Relaxed structures from a DFT study of S at the coincidence interface of Rh(111) with Al-terminated α-Al2O3(0001)

They can include metastable forms and reference structures, such as a clean host or a free molecule. Learned potentials proposed many of the starting structures, and made any amorphous part.

A slab (Al32O48Rh84S), relaxed in r2SCAN with the first 28 atoms held:
165
Lattice="8.0621 4.6547 0 -8.0621 4.6547 0 0 0 35.74" pbc="T T F"
O 1.308 0.843 13.251
O 2.65 3.039 13.251
O 0.077 3.103 13.251
O -2.723 3.17 13.251
O 5.34 3.17 13.251
O -3.954 5.43 13.251
O -1.381 5.367 13.251
O 4.108 5.43 13.251
O 6.681 5.367 13.251
O 1.308 5.497 13.251
O 2.65 7.694 13.251
O 0.077 7.757 13.251
Al -1.342 2.328 13.843
Al -5.373 4.655 13.843
Al 2.689 4.655 13.843
Al -1.342 6.983 13.843
Rh 0.012 1.548 16.164
Rh 2.687 1.564 16.164
Rh -4.019 3.876 16.164
Rh -1.344 3.891 16.164
Rh 1.336 3.872 16.164
Rh 4.043 3.876 16.164
Rh 6.718 3.891 16.164
Rh -2.695 6.199 16.164
Rh 0.012 6.203 16.164
Rh 2.687 6.219 16.164
Rh 5.367 6.199 16.164
Rh 1.336 8.527 16.164
Al 0.001 0.001 6.5
Al -4.03 2.328 6.5
Al 4.032 2.328 6.5
Al 0.001 4.655 6.5
O 2.576 1.531 6.708
O 0.039 1.661 6.708
O 1.42 3.792 6.708
O -1.455 3.859 6.708
O 6.607 3.859 6.708
O -3.991 3.988 6.708
O 4.071 3.988 6.708
O -2.612 6.12 6.708
O 5.451 6.12 6.708
O 2.576 6.186 6.708
O 0.039 6.315 6.708
O 1.42 8.447 6.708
Al -1.342 2.328 7.623
Al -5.373 4.655 7.623
Al 2.689 4.655 7.623
Al -1.342 6.983 7.623
Al 1.345 2.328 7.877
Al -2.686 4.655 7.876
Al 5.376 4.655 7.877
Al 1.345 6.983 7.877
O -1.342 0.876 8.885
O -2.6 3.054 8.885
O -0.085 3.054 8.885
O -5.373 3.203 8.885
O 2.689 3.203 8.885
O -6.631 5.381 8.885
O -4.116 5.382 8.885
O 1.431 5.381 8.885
O 3.946 5.382 8.885
O -1.342 5.531 8.885
O -2.6 7.708 8.885
O -0.085 7.709 8.885
Al 0.001 0.001 9.773
Al -4.03 2.328 9.773
Al 4.032 2.328 9.773
Al 0.001 4.655 9.773
Al -1.342 2.328 10.22
Al -5.373 4.655 10.22
Al 2.689 4.655 10.22
Al -1.342 6.983 10.22
O 0.011 1.448 11.091
O 2.774 1.613 11.091
O -4.02 3.775 11.091
O 4.042 3.776 11.091
O -1.257 3.94 11.091
O 1.25 3.923 11.091
O 6.805 3.94 11.091
O 0.011 6.103 11.09
O -2.781 6.251 11.091
O 2.774 6.268 11.091
O 5.281 6.251 11.091
O 1.25 8.578 11.091
Al 1.345 2.328 12.083
Al -2.686 4.655 12.083
Al 5.376 4.656 12.083
Al 1.345 6.983 12.083
Al 0.001 0.001 12.347
Al -4.03 2.328 12.347
Al 4.033 2.328 12.347
Al 0.001 4.655 12.347
Rh -1.343 0.787 18.324
Rh -5.376 3.115 18.326
Rh -2.678 3.093 18.326
Rh -0.013 3.096 18.325
Rh 2.686 3.114 18.326
Rh -6.71 5.42 18.324
Rh -4.045 5.424 18.326
Rh -1.344 5.442 18.326
Rh 1.353 5.421 18.326
Rh 4.018 5.423 18.325
Rh -2.678 7.748 18.325
Rh -0.014 7.752 18.323
Rh -1.346 2.325 20.516
Rh 1.34 2.325 20.498
Rh -5.377 4.651 20.516
Rh -2.691 4.652 20.495
Rh -0.003 4.653 20.497
Rh 2.684 4.652 20.513
Rh 5.372 4.651 20.498
Rh -4.035 6.979 20.497
Rh -1.347 6.979 20.515
Rh 1.341 6.979 20.498
Rh 4.029 6.978 20.497
Rh -0.003 9.306 20.496
Rh -0.003 1.546 22.708
Rh -4.034 3.874 22.709
Rh -1.346 3.876 22.709
Rh 1.339 3.876 22.709
Rh 4.028 3.874 22.709
Rh -5.381 6.201 22.706
Rh -2.691 6.203 22.709
Rh -0.003 6.206 22.706
Rh 2.685 6.203 22.709
Rh 5.374 6.201 22.706
Rh -1.345 8.531 22.708
Rh 1.339 8.531 22.709
Rh -2.696 3.103 24.905
Rh -0.004 3.097 24.919
Rh 2.69 3.104 24.905
Rh -6.717 5.429 24.914
Rh -4.029 5.43 24.905
Rh -1.348 5.421 24.905
Rh 1.341 5.42 24.905
Rh 4.021 5.429 24.905
Rh 6.71 5.43 24.914
Rh -0.004 7.749 24.914
Rh -2.688 7.755 24.919
Rh 2.682 7.756 24.919
Rh -1.345 2.315 27.098
Rh 1.338 2.314 27.094
Rh -5.388 4.653 27.1
Rh -2.692 4.651 27.087
Rh -0.004 4.651 27.082
Rh 2.683 4.65 27.094
Rh 5.38 4.653 27.094
Rh -4.034 6.978 27.082
Rh -1.341 6.984 27.1
Rh 1.334 6.984 27.092
Rh 4.027 6.978 27.082
Rh -0.004 9.305 27.07
Rh -4.029 3.878 29.242
Rh -1.357 3.879 29.242
Rh 1.346 3.879 29.243
Rh 4.018 3.878 29.243
Rh -5.351 6.218 29.233
Rh -2.693 6.193 29.243
Rh -0.006 6.167 29.232
Rh 2.682 6.192 29.241
Rh 5.34 6.219 29.232
Rh -0.007 1.605 29.325
Rh -1.398 8.5 29.323
Rh 1.389 8.499 29.325
S -0.005 9.305 30.885

A slab (Al32O48Rh84S), relaxed in r2SCAN with the first 28 atoms held:
165
Lattice="8.0621 4.6547 0 -8.0621 4.6547 0 0 0 35.74" pbc="T T F"
O 1.308 0.843 13.251
O 2.65 3.039 13.251
O 0.077 3.103 13.251
O -2.723 3.17 13.251
O 5.34 3.17 13.251
O -3.954 5.43 13.251
O -1.381 5.367 13.251
O 4.108 5.43 13.251
O 6.681 5.367 13.251
O 1.308 5.497 13.251
O 2.65 7.694 13.251
O 0.077 7.757 13.251
Al -1.342 2.328 13.843
Al -5.373 4.655 13.843
Al 2.689 4.655 13.843
Al -1.342 6.983 13.843
Rh 0.012 1.548 16.164
Rh 2.687 1.564 16.164
Rh -4.019 3.876 16.164
Rh -1.344 3.891 16.164
Rh 1.336 3.872 16.164
Rh 4.043 3.876 16.164
Rh 6.718 3.891 16.164
Rh -2.695 6.199 16.164
Rh 0.012 6.203 16.164
Rh 2.687 6.219 16.164
Rh 5.367 6.199 16.164
Rh 1.336 8.527 16.164
Al 0.001 0.001 6.501
Al -4.03 2.328 6.501
Al 4.032 2.328 6.501
Al 0.001 4.655 6.501
O 2.576 1.531 6.709
O 0.04 1.66 6.709
O 1.42 3.793 6.709
O -1.455 3.859 6.709
O 6.607 3.859 6.709
O -3.991 3.988 6.709
O 4.071 3.988 6.709
O -2.611 6.12 6.709
O 5.451 6.12 6.709
O 2.576 6.186 6.709
O 0.04 6.315 6.709
O 1.42 8.447 6.709
Al -1.342 2.328 7.624
Al -5.373 4.655 7.624
Al 2.689 4.655 7.624
Al -1.342 6.983 7.624
Al 1.345 2.328 7.877
Al -2.686 4.655 7.877
Al 5.376 4.655 7.877
Al 1.345 6.983 7.877
O -1.342 0.876 8.886
O -2.6 3.054 8.886
O -0.085 3.054 8.886
O -5.373 3.203 8.886
O 2.689 3.203 8.886
O -6.631 5.381 8.886
O -4.116 5.382 8.886
O 1.431 5.381 8.886
O 3.946 5.382 8.886
O -1.342 5.531 8.886
O -2.6 7.708 8.886
O -0.085 7.709 8.886
Al 0.001 0.001 9.774
Al -4.03 2.328 9.774
Al 4.032 2.328 9.774
Al 0.001 4.655 9.774
Al -1.342 2.328 10.221
Al -5.373 4.655 10.221
Al 2.689 4.655 10.221
Al -1.342 6.983 10.221
O 0.011 1.448 11.091
O 2.774 1.613 11.091
O -4.02 3.775 11.091
O 4.042 3.775 11.091
O -1.257 3.94 11.091
O 1.25 3.923 11.091
O 6.805 3.94 11.091
O 0.011 6.103 11.091
O -2.781 6.251 11.091
O 2.774 6.268 11.091
O 5.281 6.251 11.091
O 1.25 8.578 11.091
Al 1.345 2.328 12.083
Al -2.686 4.655 12.083
Al 5.376 4.655 12.083
Al 1.345 6.983 12.083
Al 0.002 0.001 12.348
Al -4.03 2.328 12.348
Al 4.033 2.328 12.348
Al 0.001 4.655 12.348
Rh -1.34 0.788 18.327
Rh -5.373 3.117 18.327
Rh -2.675 3.094 18.323
Rh -0.01 3.096 18.327
Rh 2.688 3.114 18.327
Rh -6.706 5.422 18.32
Rh -4.044 5.425 18.327
Rh -1.341 5.443 18.326
Rh 1.355 5.422 18.323
Rh 4.02 5.425 18.326
Rh -2.676 7.749 18.323
Rh -0.011 7.754 18.327
Rh -4.029 2.326 20.496
Rh -1.343 2.327 20.514
Rh 1.344 2.327 20.502
Rh -8.061 4.654 20.503
Rh -5.373 4.654 20.52
Rh -2.686 4.653 20.495
Rh 0.001 4.655 20.496
Rh 2.688 4.655 20.513
Rh 5.375 4.653 20.495
Rh -4.031 6.981 20.497
Rh -1.344 6.981 20.513
Rh 1.344 6.981 20.496
Rh -2.683 1.549 22.706
Rh 0.003 1.55 22.712
Rh -6.717 3.88 22.713
Rh -4.029 3.878 22.709
Rh -1.339 3.877 22.706
Rh 1.345 3.879 22.709
Rh 4.029 3.876 22.706
Rh -5.375 6.204 22.712
Rh -2.69 6.203 22.706
Rh 0.001 6.209 22.706
Rh 2.689 6.21 22.706
Rh -1.343 8.533 22.709
Rh -1.344 0.78 24.919
Rh -2.698 3.11 24.891
Rh -0.003 3.102 24.92
Rh 2.693 3.103 24.919
Rh -6.717 5.43 24.923
Rh -4.028 5.434 24.919
Rh -1.342 5.43 24.911
Rh 1.346 5.415 24.891
Rh 4.032 5.429 24.911
Rh -2.673 7.764 24.891
Rh 0.004 7.753 24.919
Rh 2.686 7.754 24.92
Rh -4.027 2.329 27.085
Rh -1.341 2.325 27.092
Rh 1.344 2.322 27.096
Rh -2.688 4.65 27.085
Rh 5.377 4.649 27.085
Rh -8.058 4.655 27.096
Rh -5.377 4.656 27.101
Rh 0.005 4.655 27.085
Rh 2.685 4.654 27.091
Rh -4.032 6.979 27.087
Rh -1.345 6.984 27.091
Rh 1.345 6.983 27.086
Rh -3.99 3.853 29.243
Rh -1.34 3.879 29.236
Rh 1.343 3.924 29.243
Rh 4.026 3.878 29.237
Rh -2.689 6.199 29.237
Rh -0.004 6.208 29.237
Rh 2.69 6.207 29.235
Rh 5.376 6.199 29.237
Rh -1.387 8.507 29.244
Rh -0.036 1.57 29.329
Rh -5.342 6.223 29.329
Rh 1.344 8.491 29.329
S -6.721 5.428 30.914

A slab (Al32O48Rh83S), relaxed in r2SCAN with the first 28 atoms held:
164
Lattice="8.0621 4.6547 0 -8.0621 4.6547 0 0 0 35.74" pbc="T T F"
O 1.308 0.843 13.251
O 2.65 3.039 13.251
O 0.077 3.103 13.251
O -2.723 3.17 13.251
O 5.34 3.17 13.251
O -3.954 5.43 13.251
O -1.381 5.367 13.251
O 4.108 5.43 13.251
O 6.681 5.367 13.251
O 1.308 5.497 13.251
O 2.65 7.694 13.251
O 0.077 7.757 13.251
Al -1.342 2.328 13.843
Al -5.373 4.655 13.843
Al 2.689 4.655 13.843
Al -1.342 6.983 13.843
Rh 0.012 1.548 16.164
Rh 2.687 1.564 16.164
Rh -4.019 3.876 16.164
Rh -1.344 3.891 16.164
Rh 1.336 3.872 16.164
Rh 4.043 3.876 16.164
Rh 6.718 3.891 16.164
Rh -2.695 6.199 16.164
Rh 0.012 6.203 16.164
Rh 2.687 6.219 16.164
Rh 5.367 6.199 16.164
Rh 1.336 8.527 16.164
Al 0.001 0.001 6.5
Al -4.03 2.328 6.5
Al 4.032 2.328 6.5
Al 0.001 4.655 6.5
O 2.576 1.531 6.708
O 0.04 1.661 6.708
O 1.42 3.792 6.708
O -1.455 3.859 6.708
O 6.607 3.859 6.708
O -3.991 3.988 6.708
O 4.071 3.988 6.708
O -2.611 6.12 6.708
O 5.451 6.12 6.708
O 2.576 6.186 6.708
O 0.04 6.315 6.708
O 1.42 8.447 6.708
Al -1.342 2.328 7.623
Al -5.373 4.655 7.623
Al 2.689 4.655 7.623
Al -1.342 6.983 7.623
Al 1.345 2.328 7.877
Al -2.686 4.655 7.877
Al 5.376 4.655 7.877
Al 1.345 6.983 7.877
O -1.342 0.876 8.885
O -2.6 3.054 8.885
O -0.085 3.055 8.885
O -5.373 3.203 8.885
O 2.689 3.203 8.885
O -6.631 5.381 8.885
O -4.116 5.382 8.885
O 1.431 5.381 8.885
O 3.946 5.382 8.885
O -1.342 5.531 8.885
O -2.6 7.708 8.885
O -0.085 7.709 8.885
Al 0.001 0.001 9.774
Al -4.03 2.328 9.773
Al 4.032 2.328 9.774
Al 0.001 4.655 9.773
Al -1.342 2.328 10.22
Al -5.373 4.655 10.22
Al 2.689 4.655 10.22
Al -1.342 6.983 10.22
O 0.011 1.448 11.091
O 2.774 1.613 11.091
O -4.02 3.776 11.091
O 4.042 3.776 11.091
O -1.257 3.94 11.091
O 1.25 3.924 11.09
O 6.805 3.94 11.091
O 0.011 6.103 11.091
O -2.781 6.251 11.09
O 2.774 6.268 11.091
O 5.281 6.251 11.091
O 1.25 8.578 11.091
Al 1.345 2.328 12.083
Al -2.686 4.656 12.083
Al 5.376 4.655 12.083
Al 1.345 6.983 12.083
Al 0.001 0.001 12.348
Al -4.03 2.328 12.347
Al 4.033 2.328 12.348
Al 0.001 4.655 12.347
Rh -1.343 0.79 18.322
Rh -5.373 3.116 18.325
Rh -2.677 3.098 18.327
Rh -0.012 3.098 18.325
Rh 2.689 3.117 18.325
Rh -6.708 5.423 18.326
Rh -4.042 5.426 18.325
Rh -1.342 5.444 18.325
Rh 1.355 5.423 18.326
Rh 4.02 5.426 18.323
Rh -2.676 7.751 18.325
Rh -0.012 7.753 18.326
Rh -4.03 2.326 20.496
Rh -1.344 2.325 20.512
Rh 1.344 2.326 20.496
Rh 4.03 2.329 20.496
Rh -5.376 4.655 20.512
Rh -2.687 4.659 20.498
Rh 0.001 4.653 20.495
Rh 2.687 4.654 20.517
Rh 5.375 4.653 20.498
Rh -1.342 6.982 20.513
Rh 1.345 6.98 20.497
Rh 0.001 9.308 20.499
Rh -0.003 1.548 22.703
Rh -2.687 1.55 22.711
Rh -4.029 3.879 22.702
Rh -1.345 3.878 22.701
Rh 1.34 3.874 22.714
Rh 4.032 3.878 22.711
Rh 6.718 3.879 22.708
Rh -5.374 6.205 22.706
Rh -2.686 6.205 22.706
Rh 0.001 6.204 22.705
Rh 2.693 6.202 22.706
Rh 1.349 8.529 22.714
Rh -1.345 0.777 24.915
Rh 1.345 0.784 24.911
Rh -5.379 3.11 24.893
Rh -2.687 3.108 24.907
Rh 0.006 3.107 24.896
Rh 2.696 3.108 24.915
Rh 5.377 3.109 24.917
Rh -4.033 5.436 24.91
Rh -1.341 5.433 24.906
Rh 1.349 5.437 24.911
Rh 4.035 5.432 24.922
Rh -0.006 7.76 24.913
Rh -4.037 2.349 27.08
Rh -1.346 2.347 27.076
Rh 1.338 2.328 27.086
Rh 4.035 2.333 27.091
Rh 0.009 4.65 27.074
Rh -8.054 4.658 27.075
Rh -5.379 4.657 27.086
Rh -2.688 4.656 27.084
Rh 2.686 4.659 27.099
Rh -1.341 6.971 27.085
Rh 1.347 6.989 27.077
Rh 5.38 4.703 27.152
Rh 1.349 3.826 29.244
Rh -4.048 3.907 29.22
Rh -1.33 3.918 29.22
Rh 0.038 6.148 29.241
Rh -5.39 6.189 29.244
Rh -2.68 6.183 29.241
Rh 2.677 6.208 29.228
Rh 1.36 8.504 29.237
Rh -0.055 1.543 29.251
Rh 4 3.855 29.282
S 5.586 5.669 29.328
Rh -1.256 8.409 29.29

A slab (Al32O48Rh84S), relaxed in r2SCAN with the first 28 atoms held:
165
Lattice="8.0621 4.6547 0 -8.0621 4.6547 0 0 0 35.74" pbc="T T F"
O 1.308 0.843 13.251
O 2.65 3.039 13.251
O 0.077 3.103 13.251
O -2.723 3.17 13.251
O 5.34 3.17 13.251
O -3.954 5.43 13.251
O -1.381 5.367 13.251
O 4.108 5.43 13.251
O 6.681 5.367 13.251
O 1.308 5.497 13.251
O 2.65 7.694 13.251
O 0.077 7.757 13.251
Al -1.342 2.328 13.843
Al -5.373 4.655 13.843
Al 2.689 4.655 13.843
Al -1.342 6.983 13.843
Rh 0.012 1.548 16.164
Rh 2.687 1.564 16.164
Rh -4.019 3.876 16.164
Rh -1.344 3.891 16.164
Rh 1.336 3.872 16.164
Rh 4.043 3.876 16.164
Rh 6.718 3.891 16.164
Rh -2.695 6.199 16.164
Rh 0.012 6.203 16.164
Rh 2.687 6.219 16.164
Rh 5.367 6.199 16.164
Rh 1.336 8.527 16.164
S 0.07 1.686 4.882
Al -0.015 9.16 6.148
Al 4.023 2.323 6.502
Al -0.01 4.668 6.52
Al 4.016 6.985 6.492
O 0.009 1.604 6.633
O 2.553 1.546 6.736
O -1.454 3.84 6.712
O 1.392 3.772 6.745
O 6.603 3.853 6.708
O -4.008 3.991 6.71
O 4.057 3.985 6.705
O -2.618 6.116 6.708
O 5.44 6.127 6.711
O 2.559 6.184 6.699
O 0.027 6.331 6.689
O 1.396 8.449 6.721
Al -5.401 4.654 7.627
Al 2.686 4.666 7.628
Al -1.35 6.988 7.635
Al -1.392 2.337 7.665
Al -2.703 4.662 7.881
Al 5.38 4.652 7.867
Al 1.331 6.992 7.887
Al 1.392 2.349 7.96
O -1.333 0.887 8.859
O -0.086 3.038 8.864
O -2.609 3.062 8.893
O -5.382 3.208 8.884
O 2.704 3.217 8.905
O -6.643 5.394 8.881
O -4.126 5.388 8.885
O 1.423 5.38 8.877
O 3.945 5.389 8.877
O -1.341 5.52 8.872
O -2.602 7.71 8.881
O -0.094 7.695 8.896
Al -0.001 4.655 9.781
Al -4.017 6.982 9.792
Al 4.022 6.985 9.782
Al -0.004 9.305 9.761
Al -1.348 2.322 10.247
Al -5.373 4.658 10.233
Al 2.693 4.658 10.235
Al -1.336 6.985 10.231
O 0.012 1.448 11.085
O 2.775 1.616 11.09
O -4.019 3.775 11.089
O 4.046 3.776 11.093
O -1.256 3.94 11.084
O 1.246 3.92 11.082
O 6.803 3.947 11.083
O 0.012 6.098 11.089
O -2.778 6.249 11.087
O 5.276 6.247 11.087
O 2.772 6.27 11.087
O 1.247 8.578 11.084
Al 1.345 2.328 12.094
Al -2.686 4.656 12.094
Al 5.376 4.654 12.095
Al 1.344 6.984 12.092
Al 0.002 0.001 12.349
Al -4.03 2.328 12.356
Al 4.033 2.329 12.358
Al 0.002 4.656 12.355
Rh -1.343 0.788 18.325
Rh -5.374 3.116 18.325
Rh -2.677 3.095 18.325
Rh -0.012 3.097 18.325
Rh 2.688 3.116 18.325
Rh -6.708 5.422 18.325
Rh -4.043 5.425 18.325
Rh -1.343 5.443 18.325
Rh 1.354 5.422 18.325
Rh 4.019 5.425 18.325
Rh -2.677 7.75 18.325
Rh -0.012 7.752 18.325
Rh -1.345 2.326 20.514
Rh 1.342 2.326 20.496
Rh 4.029 2.326 20.497
Rh -5.376 4.654 20.514
Rh -2.689 4.654 20.496
Rh -0.002 4.653 20.497
Rh 2.686 4.654 20.514
Rh 5.373 4.654 20.496
Rh 8.06 4.653 20.497
Rh -1.345 6.981 20.514
Rh 1.342 6.981 20.496
Rh 4.029 6.981 20.497
Rh -0.001 1.55 22.706
Rh 2.686 1.551 22.706
Rh -4.032 3.878 22.706
Rh -1.345 3.878 22.706
Rh 1.342 3.878 22.707
Rh 4.03 3.878 22.706
Rh 6.717 3.878 22.706
Rh -2.689 6.205 22.707
Rh -0.001 6.205 22.706
Rh 2.686 6.206 22.706
Rh 5.373 6.205 22.707
Rh 1.342 8.532 22.707
Rh -2.688 3.102 24.911
Rh -0.002 3.102 24.911
Rh 2.686 3.103 24.911
Rh -6.719 5.429 24.911
Rh -4.033 5.429 24.911
Rh -1.345 5.43 24.911
Rh 1.343 5.429 24.911
Rh 4.029 5.429 24.911
Rh 6.717 5.43 24.911
Rh -2.688 7.756 24.911
Rh -0.002 7.756 24.911
Rh 2.686 7.757 24.911
Rh -1.346 2.326 27.093
Rh 1.342 2.326 27.086
Rh 4.029 2.326 27.086
Rh -5.377 4.653 27.093
Rh -2.69 4.653 27.086
Rh -0.002 4.653 27.086
Rh 2.685 4.653 27.093
Rh 5.373 4.653 27.086
Rh 8.06 4.653 27.086
Rh -1.346 6.981 27.093
Rh 1.342 6.981 27.086
Rh 4.029 6.98 27.086
Rh -0.004 1.549 29.24
Rh 2.684 1.549 29.24
Rh -4.035 3.877 29.24
Rh -1.347 3.876 29.24
Rh 1.34 3.877 29.24
Rh 4.027 3.877 29.24
Rh 6.715 3.876 29.24
Rh -2.69 6.204 29.24
Rh -0.004 6.204 29.24
Rh 2.684 6.204 29.24
Rh 5.372 6.204 29.24
Rh 1.34 8.531 29.24
